Relaxed structures from a DFT study of these cases:
- SnCl4 adsorbed on Si(110), with one H on each top Si atom
- the reaction Si-H* + SnCl4 → Si-Cl* + SnHCl3 on Si(110), with one H on each top Si atom
- the reaction Si-H* + SnCl4 → Si-SnCl3* + HCl on Si(110), with one H on each top Si atom
- the reaction SnCl4 → SnCl3* + Cl* (opening one of the surface's Si-Si bonds) on Si(110), with one H on each top Si atom

They can include metastable forms and reference structures, such as a clean host or a free molecule. Learned potentials proposed many of the starting structures, and made any amorphous part.

A slab (Cl4H24Si60Sn), relaxed in r2SCAN+rVV10 with the first 24 atoms held:
89
Lattice="11.531 0 0 0 10.8715 0 0 0 27.5" pbc="T T F"
H 0 0.874 6
H 3.844 0.874 6
H 7.687 0.874 6
H 1.922 3.203 6
H 5.766 3.203 6
H 9.609 3.203 6
H 0 6.31 6
H 3.844 6.31 6
H 7.687 6.31 6
H 1.922 8.639 6
H 5.766 8.639 6
H 9.609 8.639 6
Si 0 0 7.214
Si 3.844 0 7.214
Si 7.687 0 7.214
Si 1.922 4.077 7.214
Si 5.766 4.077 7.214
Si 9.609 4.077 7.214
Si 0 5.436 7.214
Si 3.844 5.436 7.214
Si 7.687 5.436 7.214
Si 1.922 9.513 7.214
Si 5.766 9.513 7.214
Si 9.609 9.513 7.214
Si 0 1.359 9.128
Si 3.844 1.359 9.127
Si 7.688 1.358 9.13
Si 1.922 2.717 9.126
Si 5.765 2.718 9.129
Si 9.61 2.718 9.129
Si 0 6.796 9.129
Si 3.844 6.796 9.129
Si 7.687 6.796 9.128
Si 1.922 8.154 9.131
Si 5.766 8.154 9.129
Si 9.609 8.154 9.129
Si 1.922 4.081 11.04
Si 5.765 4.081 11.046
Si 9.609 4.08 11.046
Si 7.687 5.438 11.048
Si 5.765 9.51 11.049
Si 9.61 9.51 11.05
Si 0 10.869 11.046
Si 3.844 10.869 11.045
Si 7.687 10.869 11.05
Si 0.001 5.44 11.05
Si 3.842 5.439 11.05
Si 1.922 9.51 11.054
Si 3.845 1.361 12.96
Si 7.687 1.36 12.967
Si 11.529 1.361 12.96
Si 1.922 2.718 12.954
Si 5.766 2.72 12.964
Si 9.608 2.72 12.964
Si 0.003 6.792 12.978
Si 3.84 6.792 12.977
Si 7.687 6.796 12.969
Si 1.922 8.159 12.985
Si 5.763 8.152 12.972
Si 9.611 8.152 12.972
Si 3.85 0.006 14.876
Si 11.524 0.006 14.878
Si 1.922 4.075 14.869
Si 5.77 4.08 14.88
Si 9.605 4.08 14.88
Si -0.001 5.418 14.89
Si 3.844 5.418 14.889
Si 7.687 5.428 14.879
Si 1.922 9.542 14.894
Si 5.765 9.525 14.879
Si 9.61 9.525 14.879
Si 7.687 10.866 14.88
H 3.874 0.898 16.075
H 7.687 0.868 16.093
H 11.501 0.897 16.077
H 1.922 3.157 16.051
H 5.785 3.196 16.085
H 9.589 3.196 16.085
H 0.007 6.298 16.098
H 3.837 6.297 16.098
H 7.687 6.301 16.093
H 1.922 8.672 16.111
H 5.76 8.654 16.094
H 9.615 8.655 16.095
Cl 1.925 0.615 18.528
Cl 0.034 3.871 18.506
Cl 3.81 3.876 18.504
Sn 1.923 2.796 19.249
Cl 1.926 2.814 21.545

A slab (Cl4H24Si60Sn), relaxed in r2SCAN+rVV10 with the first 24 atoms held:
89
Lattice="11.531 0 0 0 10.8715 0 0 0 27.5" pbc="T T F"
H 0 0.874 6
H 3.844 0.874 6
H 7.687 0.874 6
H 1.922 3.203 6
H 5.766 3.203 6
H 9.609 3.203 6
H 0 6.31 6
H 3.844 6.31 6
H 7.687 6.31 6
H 1.922 8.639 6
H 5.766 8.639 6
H 9.609 8.639 6
Si 0 0 7.214
Si 3.844 0 7.214
Si 7.687 0 7.214
Si 1.922 4.077 7.214
Si 5.766 4.077 7.214
Si 9.609 4.077 7.214
Si 0 5.436 7.214
Si 3.844 5.436 7.214
Si 7.687 5.436 7.214
Si 1.922 9.513 7.214
Si 5.766 9.513 7.214
Si 9.609 9.513 7.214
Si 0 1.359 9.129
Si 3.844 1.359 9.129
Si 7.687 1.359 9.129
Si 1.922 2.718 9.128
Si 5.766 2.718 9.128
Si 9.609 2.717 9.129
Si 0 6.796 9.127
Si 3.844 6.795 9.129
Si 7.687 6.796 9.128
Si 1.922 8.154 9.129
Si 5.765 8.154 9.129
Si 9.609 8.154 9.129
Si 0.001 0 11.048
Si 3.844 0.002 11.05
Si 7.687 0 11.048
Si 1.921 4.078 11.046
Si 5.766 4.078 11.045
Si 9.609 4.077 11.047
Si 0 5.437 11.046
Si 3.843 5.436 11.048
Si 7.687 5.437 11.047
Si 1.923 9.513 11.049
Si 5.764 9.513 11.049
Si 9.61 9.514 11.047
Si 0 1.359 12.968
Si 3.844 1.363 12.97
Si 7.688 1.359 12.967
Si 1.92 2.721 12.967
Si 5.768 2.72 12.965
Si 9.609 2.718 12.967
Si -0.001 6.797 12.964
Si 3.844 6.791 12.971
Si 7.688 6.797 12.965
Si 1.923 8.153 12.97
Si 5.764 8.154 12.969
Si 9.609 8.156 12.967
Si 1.913 4.085 14.881
Si 5.775 4.082 14.879
Si 9.608 4.087 14.877
Si 3.845 5.413 14.878
Si 7.69 5.433 14.876
Si 11.526 5.433 14.875
Si 1.923 9.523 14.879
Si 5.765 9.523 14.879
Si 9.609 9.522 14.879
Si 0 10.864 14.88
Si 3.844 10.867 14.88
Si 7.687 10.865 14.879
H 0.001 0.866 16.094
H 3.844 0.871 16.094
H 7.686 0.867 16.092
H 1.897 3.201 16.085
H 5.792 3.196 16.081
H 9.609 3.216 16.092
H 3.847 6.3 16.084
H 7.695 6.31 16.087
H 11.516 6.313 16.083
H 1.926 8.647 16.091
H 5.764 8.647 16.09
H 9.608 8.648 16.092
Cl 3.883 3.478 18.527
Cl 1.914 6.669 18.545
Cl 5.696 6.763 18.576
Sn 3.826 5.642 19.295
Cl 3.808 5.626 21.592

A slab (Cl4H24Si60Sn), relaxed in r2SCAN+rVV10 with the first 24 atoms held:
89
Lattice="11.531 0 0 0 10.8715 0 0 0 27.5" pbc="T T F"
H 0 0.874 6
H 3.844 0.874 6
H 7.687 0.874 6
H 1.922 3.203 6
H 5.766 3.203 6
H 9.609 3.203 6
H 0 6.31 6
H 3.844 6.31 6
H 7.687 6.31 6
H 1.922 8.639 6
H 5.766 8.639 6
H 9.609 8.639 6
Si 0 0 7.214
Si 3.844 0 7.214
Si 7.687 0 7.214
Si 1.922 4.077 7.214
Si 5.766 4.077 7.214
Si 9.609 4.077 7.214
Si 0 5.436 7.214
Si 3.844 5.436 7.214
Si 7.687 5.436 7.214
Si 1.922 9.513 7.214
Si 5.766 9.513 7.214
Si 9.609 9.513 7.214
Si 0 1.36 9.129
Si 3.844 1.36 9.128
Si 7.687 1.36 9.129
Si 1.922 2.717 9.128
Si 5.765 2.718 9.128
Si 9.609 2.718 9.131
Si 0 6.795 9.128
Si 3.844 6.795 9.13
Si 7.687 6.795 9.128
Si 1.922 8.154 9.129
Si 5.766 8.154 9.129
Si 9.609 8.153 9.125
Si 3.844 0.003 11.047
Si 1.921 4.074 11.048
Si 5.766 4.074 11.049
Si 0 5.433 11.044
Si 3.844 5.433 11.048
Si 7.687 5.433 11.044
Si 1.921 9.517 11.046
Si 5.766 9.517 11.046
Si 9.609 9.516 11.039
Si 7.688 0.004 11.051
Si 11.53 0.004 11.051
Si 9.609 4.073 11.054
Si 9.609 8.152 12.949
Si 3.844 1.361 12.968
Si 7.691 1.355 12.979
Si 11.527 1.356 12.979
Si 1.919 2.716 12.97
Si 5.768 2.716 12.97
Si 9.609 2.725 12.985
Si 0.001 6.796 12.958
Si 3.843 6.795 12.965
Si 7.686 6.796 12.958
Si 1.922 8.155 12.962
Si 5.764 8.155 12.962
Si 1.921 4.089 14.877
Si 5.766 4.089 14.877
Si 9.609 4.108 14.894
Si 0.007 5.443 14.876
Si 3.844 5.43 14.877
Si 7.68 5.443 14.876
Si 1.926 9.515 14.877
Si 5.76 9.514 14.877
Si 9.609 9.506 14.864
Si -0.001 10.85 14.889
Si 3.843 10.863 14.876
Si 7.687 10.85 14.889
H 9.609 8.586 16.044
H 3.843 0.859 16.093
H 7.696 0.851 16.103
H 11.522 0.852 16.102
H 1.917 3.219 16.093
H 5.77 3.218 16.093
H 9.609 3.236 16.11
H 0.033 6.337 16.073
H 3.844 6.302 16.091
H 7.654 6.337 16.073
H 1.944 8.631 16.082
H 5.742 8.631 16.082
Cl 9.61 5.912 18.504
Cl 7.717 9.169 18.494
Cl 11.498 9.17 18.496
Sn 9.607 8.091 19.233
Cl 9.606 8.098 21.529

A slab (Cl4H24Si60Sn), relaxed in r2SCAN+rVV10 with the first 24 atoms held:
89
Lattice="11.531 0 0 0 10.8715 0 0 0 27.5" pbc="T T F"
H 0 0.874 6
H 3.844 0.874 6
H 7.687 0.874 6
H 1.922 3.203 6
H 5.766 3.203 6
H 9.609 3.203 6
H 0 6.31 6
H 3.844 6.31 6
H 7.687 6.31 6
H 1.922 8.639 6
H 5.766 8.639 6
H 9.609 8.639 6
Si 0 0 7.214
Si 3.844 0 7.214
Si 7.687 0 7.214
Si 1.922 4.077 7.214
Si 5.766 4.077 7.214
Si 9.609 4.077 7.214
Si 0 5.436 7.214
Si 3.844 5.436 7.214
Si 7.687 5.436 7.214
Si 1.922 9.513 7.214
Si 5.766 9.513 7.214
Si 9.609 9.513 7.214
Si 0 1.359 9.129
Si 3.844 1.359 9.129
Si 7.687 1.359 9.129
Si 1.922 2.717 9.128
Si 5.766 2.718 9.129
Si 9.609 2.717 9.128
Si 0 6.796 9.128
Si 3.844 6.796 9.127
Si 7.687 6.795 9.129
Si 1.922 8.154 9.129
Si 5.766 8.154 9.129
Si 9.609 8.154 9.129
Si 0.001 0.001 11.049
Si 7.686 0.001 11.049
Si 1.921 4.076 11.048
Si 5.766 4.076 11.048
Si 9.609 4.075 11.048
Si 0 5.435 11.045
Si 3.844 5.434 11.042
Si 7.688 5.435 11.046
Si 1.923 9.514 11.049
Si 5.765 9.514 11.049
Si 9.609 9.515 11.047
Si 3.844 0.003 11.05
Si 0.001 1.359 12.97
Si 3.843 1.361 12.973
Si 7.686 1.359 12.971
Si 1.921 2.722 12.972
Si 5.766 2.722 12.973
Si 9.609 2.717 12.969
Si 3.844 6.792 12.959
Si 7.689 6.795 12.964
Si 11.529 6.796 12.962
Si 1.922 8.152 12.966
Si 5.765 8.152 12.967
Si 9.609 8.156 12.966
Si 1.915 4.091 14.883
Si 5.77 4.091 14.884
Si 9.61 4.087 14.877
Si 3.842 5.427 14.87
Si 7.692 5.434 14.877
Si 11.526 5.435 14.874
Si 1.922 9.515 14.88
Si 5.765 9.515 14.881
Si 9.609 9.521 14.879
Si 0.002 10.861 14.881
Si 3.843 10.858 14.88
Si 7.685 10.861 14.881
H 0.005 0.863 16.094
H 3.842 0.86 16.093
H 7.683 0.862 16.095
H 1.909 3.213 16.092
H 5.777 3.215 16.094
H 9.615 3.215 16.092
H 3.841 6.326 16.063
H 7.703 6.316 16.084
H 11.511 6.321 16.078
H 1.924 8.638 16.093
H 5.764 8.637 16.093
H 9.611 8.646 16.092
Cl 1.898 5.898 18.499
Cl 5.676 5.987 18.549
Cl 3.861 2.707 18.57
Sn 3.802 4.886 19.293
Cl 3.774 4.93 21.589

A slab (Cl4H24Si60Sn), relaxed in r2SCAN+rVV10 with the first 24 atoms held:
89
Lattice="11.531 0 0 0 10.8715 0 0 0 27.5" pbc="T T F"
H 0 0.874 6
H 3.844 0.874 6
H 7.687 0.874 6
H 1.922 3.203 6
H 5.766 3.203 6
H 9.609 3.203 6
H 0 6.31 6
H 3.844 6.31 6
H 7.687 6.31 6
H 1.922 8.639 6
H 5.766 8.639 6
H 9.609 8.639 6
Si 0 0 7.214
Si 3.844 0 7.214
Si 7.687 0 7.214
Si 1.922 4.077 7.214
Si 5.766 4.077 7.214
Si 9.609 4.077 7.214
Si 0 5.436 7.214
Si 3.844 5.436 7.214
Si 7.687 5.436 7.214
Si 1.922 9.513 7.214
Si 5.766 9.513 7.214
Si 9.609 9.513 7.214
Si 0 1.36 9.128
Si 3.844 1.36 9.129
Si 7.687 1.36 9.128
Si 1.922 2.718 9.129
Si 5.766 2.718 9.129
Si 9.609 2.718 9.129
Si 0 6.795 9.129
Si 3.844 6.795 9.129
Si 7.687 6.794 9.129
Si 1.922 8.153 9.128
Si 5.766 8.153 9.128
Si 9.609 8.153 9.126
Si 0.001 0.001 11.047
Si 3.844 0.002 11.049
Si 7.687 0.001 11.047
Si 1.922 4.076 11.049
Si 5.766 4.076 11.049
Si 9.609 4.075 11.05
Si 0 5.435 11.049
Si 3.844 5.435 11.048
Si 7.688 5.435 11.049
Si 1.922 9.514 11.046
Si 5.765 9.514 11.046
Si 9.609 9.515 11.041
Si 0 1.356 12.971
Si 3.844 1.36 12.97
Si 7.687 1.356 12.971
Si 1.921 2.718 12.97
Si 5.767 2.718 12.97
Si 9.609 2.716 12.971
Si 0 6.796 12.967
Si 3.844 6.794 12.967
Si 7.687 6.796 12.967
Si 1.923 8.154 12.965
Si 5.764 8.154 12.965
Si 9.609 8.155 12.957
Si 1.92 4.087 14.881
Si 5.767 4.087 14.881
Si 9.609 4.089 14.878
Si -0.001 5.433 14.881
Si 3.844 5.428 14.88
Si 7.688 5.433 14.881
Si 1.925 9.516 14.878
Si 5.762 9.517 14.878
Si 9.609 9.52 14.868
Si 0.003 10.858 14.883
Si 3.844 10.863 14.88
Si 7.684 10.859 14.883
H 0.005 0.866 16.091
H 3.843 0.863 16.094
H 7.683 0.867 16.091
H 1.918 3.214 16.095
H 5.77 3.214 16.094
H 9.609 3.214 16.091
H 3.844 6.302 16.092
H 7.689 6.309 16.093
H 11.529 6.309 16.093
H 1.936 8.633 16.084
H 5.752 8.633 16.084
H 9.609 8.62 16.06
Cl 7.723 9.138 18.517
Cl 11.502 9.142 18.512
Cl 9.61 1.508 18.575
Sn 9.612 10.197 19.287
Cl 9.616 10.144 21.582

A slab (Cl4H24Si60Sn), relaxed in r2SCAN+rVV10 with the first 24 atoms held:
89
Lattice="11.531 0 0 0 10.8715 0 0 0 27.5" pbc="T T F"
H 0 0.874 6
H 3.844 0.874 6
H 7.687 0.874 6
H 1.922 3.203 6
H 5.766 3.203 6
H 9.609 3.203 6
H 0 6.31 6
H 3.844 6.31 6
H 7.687 6.31 6
H 1.922 8.639 6
H 5.766 8.639 6
H 9.609 8.639 6
Si 0 0 7.214
Si 3.844 0 7.214
Si 7.687 0 7.214
Si 1.922 4.077 7.214
Si 5.766 4.077 7.214
Si 9.609 4.077 7.214
Si 0 5.436 7.214
Si 3.844 5.436 7.214
Si 7.687 5.436 7.214
Si 1.922 9.513 7.214
Si 5.766 9.513 7.214
Si 9.609 9.513 7.214
Si 0 1.359 9.13
Si 3.844 1.359 9.127
Si 7.688 1.359 9.128
Si 1.922 2.718 9.129
Si 5.766 2.717 9.126
Si 9.609 2.718 9.129
Si 0 6.796 9.128
Si 3.844 6.796 9.129
Si 7.687 6.796 9.129
Si 1.922 8.154 9.128
Si 5.766 8.154 9.131
Si 9.609 8.154 9.128
Si 1.923 4.081 11.047
Si 5.766 4.08 11.041
Si 9.609 4.081 11.046
Si 0 5.438 11.047
Si 1.923 9.51 11.049
Si 9.609 9.51 11.049
Si 0 10.869 11.049
Si 3.844 10.869 11.044
Si 7.688 10.869 11.045
Si 3.845 5.44 11.05
Si 7.686 5.439 11.05
Si 5.766 9.51 11.054
Si 0.001 1.36 12.967
Si 3.842 1.36 12.959
Si 7.69 1.36 12.959
Si 1.922 2.72 12.964
Si 5.766 2.717 12.953
Si 9.611 2.72 12.963
Si 0.001 6.796 12.968
Si 3.847 6.792 12.977
Si 7.685 6.791 12.978
Si 1.924 8.152 12.97
Si 5.766 8.16 12.985
Si 9.608 8.151 12.971
Si 3.836 0.005 14.875
Si 7.695 0.006 14.876
Si 1.919 4.081 14.88
Si 5.766 4.073 14.868
Si 9.615 4.08 14.878
Si 0.001 5.428 14.876
Si 3.845 5.418 14.889
Si 7.689 5.416 14.889
Si 1.923 9.523 14.876
Si 5.766 9.542 14.894
Si 9.609 9.524 14.877
Si 0 10.864 14.878
H 0.001 0.865 16.093
H 3.809 0.897 16.073
H 7.72 0.898 16.074
H 1.905 3.199 16.087
H 5.764 3.157 16.052
H 9.633 3.195 16.082
H -0.001 6.3 16.091
H 3.854 6.296 16.098
H 7.681 6.293 16.1
H 1.926 8.653 16.092
H 5.766 8.673 16.111
H 9.604 8.654 16.093
Cl 5.753 0.616 18.504
Cl 7.687 3.85 18.5
Cl 3.915 3.903 18.537
Sn 5.793 2.788 19.25
Cl 5.819 2.773 21.546

A slab (Cl3H23Si60Sn), relaxed in r2SCAN+rVV10 with the first 24 atoms held:
87
Lattice="11.531 0 0 0 10.8715 0 0 0 27.5" pbc="T T F"
H 0 0.874 6
H 3.844 0.874 6
H 7.687 0.874 6
H 1.922 3.203 6
H 5.766 3.203 6
H 9.609 3.203 6
H 0 6.31 6
H 3.844 6.31 6
H 7.687 6.31 6
H 1.922 8.639 6
H 5.766 8.639 6
H 9.609 8.639 6
Si 0 0 7.214
Si 3.844 0 7.214
Si 7.687 0 7.214
Si 1.922 4.077 7.214
Si 5.766 4.077 7.214
Si 9.609 4.077 7.214
Si 0 5.436 7.214
Si 3.844 5.436 7.214
Si 7.687 5.436 7.214
Si 1.922 9.513 7.214
Si 5.766 9.513 7.214
Si 9.609 9.513 7.214
Si 0 1.361 9.126
Si 3.844 1.362 9.127
Si 7.687 1.361 9.127
Si 1.922 2.717 9.126
Si 5.766 2.721 9.142
Si 9.609 2.717 9.126
Si 0 6.795 9.128
Si 3.846 6.793 9.127
Si 7.685 6.793 9.127
Si 1.923 8.154 9.129
Si 5.766 8.154 9.128
Si 9.608 8.154 9.129
Si 0 0.007 11.045
Si 3.845 0.004 11.044
Si 7.685 0.004 11.045
Si 1.92 4.072 11.046
Si 9.611 4.072 11.046
Si 0 5.433 11.045
Si 3.841 5.431 11.044
Si 7.69 5.43 11.045
Si 1.92 9.52 11.043
Si 5.766 9.516 11.043
Si 9.611 9.52 11.044
Si 5.765 4.074 11.08
Si 3.835 6.812 12.94
Si 7.696 6.811 12.942
Si 3.833 1.344 12.977
Si 7.698 1.345 12.978
Si 0 1.355 12.973
Si 1.92 2.717 12.969
Si 5.765 2.687 13.01
Si 9.611 2.717 12.968
Si 0 6.793 12.961
Si 1.912 8.164 12.961
Si 5.766 8.156 12.958
Si 9.619 8.164 12.962
Si 1.918 4.086 14.877
Si 9.614 4.085 14.877
Si 5.765 4.169 14.856
Si 0 5.434 14.877
Si 3.81 5.471 14.86
Si 7.721 5.469 14.863
Si 1.914 9.511 14.885
Si 5.765 9.5 14.88
Si 9.616 9.512 14.886
Si 3.842 10.839 14.877
Si 7.687 10.839 14.879
Si 0 10.863 14.888
H 0 0.87 16.096
H 3.847 0.854 16.077
H 7.681 0.853 16.079
H 1.936 3.22 16.092
H 9.6 3.218 16.091
H 0 6.308 16.088
H 3.819 6.343 16.069
H 7.711 6.34 16.073
H 1.912 8.625 16.088
H 5.765 8.615 16.083
H 9.619 8.626 16.089
Sn 5.767 3.489 17.378
Cl 3.94 2.414 18.363
Cl 7.625 2.46 18.352
Cl 5.743 5.586 18.428

A slab (Cl3H23Si60Sn), relaxed in r2SCAN+rVV10 with the first 24 atoms held:
87
Lattice="11.531 0 0 0 10.8715 0 0 0 27.5" pbc="T T F"
H 0 0.874 6
H 3.844 0.874 6
H 7.687 0.874 6
H 1.922 3.203 6
H 5.766 3.203 6
H 9.609 3.203 6
H 0 6.31 6
H 3.844 6.31 6
H 7.687 6.31 6
H 1.922 8.639 6
H 5.766 8.639 6
H 9.609 8.639 6
Si 0 0 7.214
Si 3.844 0 7.214
Si 7.687 0 7.214
Si 1.922 4.077 7.214
Si 5.766 4.077 7.214
Si 9.609 4.077 7.214
Si 0 5.436 7.214
Si 3.844 5.436 7.214
Si 7.687 5.436 7.214
Si 1.922 9.513 7.214
Si 5.766 9.513 7.214
Si 9.609 9.513 7.214
Si 0 1.36 9.129
Si 3.844 1.36 9.125
Si 7.687 1.36 9.125
Si 1.923 2.719 9.128
Si 5.766 2.718 9.136
Si 9.608 2.718 9.128
Si 0 6.796 9.127
Si 3.846 6.795 9.129
Si 7.685 6.795 9.129
Si 1.922 8.153 9.128
Si 5.766 8.155 9.132
Si 9.609 8.153 9.128
Si 0 0.002 11.049
Si 1.922 4.081 11.044
Si 9.609 4.08 11.044
Si 0 5.436 11.043
Si 1.92 9.512 11.047
Si 9.611 9.512 11.047
Si 3.844 10.869 11.038
Si 7.687 10.869 11.038
Si 5.765 4.077 11.066
Si 3.845 5.439 11.051
Si 7.685 5.439 11.051
Si 5.765 9.512 11.055
Si 0 1.36 12.971
Si 3.827 1.35 12.958
Si 7.704 1.35 12.958
Si 1.918 2.727 12.964
Si 5.765 2.683 12.981
Si 9.612 2.727 12.964
Si 0 6.786 12.965
Si 3.849 6.804 12.965
Si 7.682 6.804 12.965
Si 9.614 8.15 12.965
Si 1.917 8.15 12.966
Si 5.765 8.178 12.997
Si 5.765 4.123 14.847
Si 1.916 4.078 14.887
Si 9.615 4.078 14.887
Si 0 5.43 14.884
Si 3.823 5.445 14.886
Si 7.708 5.445 14.886
Si 1.913 9.511 14.876
Si 9.617 9.511 14.877
Si 5.765 9.559 14.917
Si -0.001 10.863 14.882
Si 3.818 10.869 14.871
Si 7.713 10.869 14.871
H 3.74 0.916 16.045
H 7.79 0.915 16.045
H -0.001 0.861 16.096
H 1.916 3.19 16.085
H 9.615 3.19 16.085
H 0 6.308 16.092
H 3.862 6.327 16.086
H 7.668 6.328 16.086
H 1.919 8.639 16.089
H 9.611 8.639 16.089
H 5.765 8.68 16.124
Sn 5.766 3.152 17.289
Cl 5.766 0.956 18.103
Cl 3.915 4.066 18.4
Cl 7.615 4.068 18.4
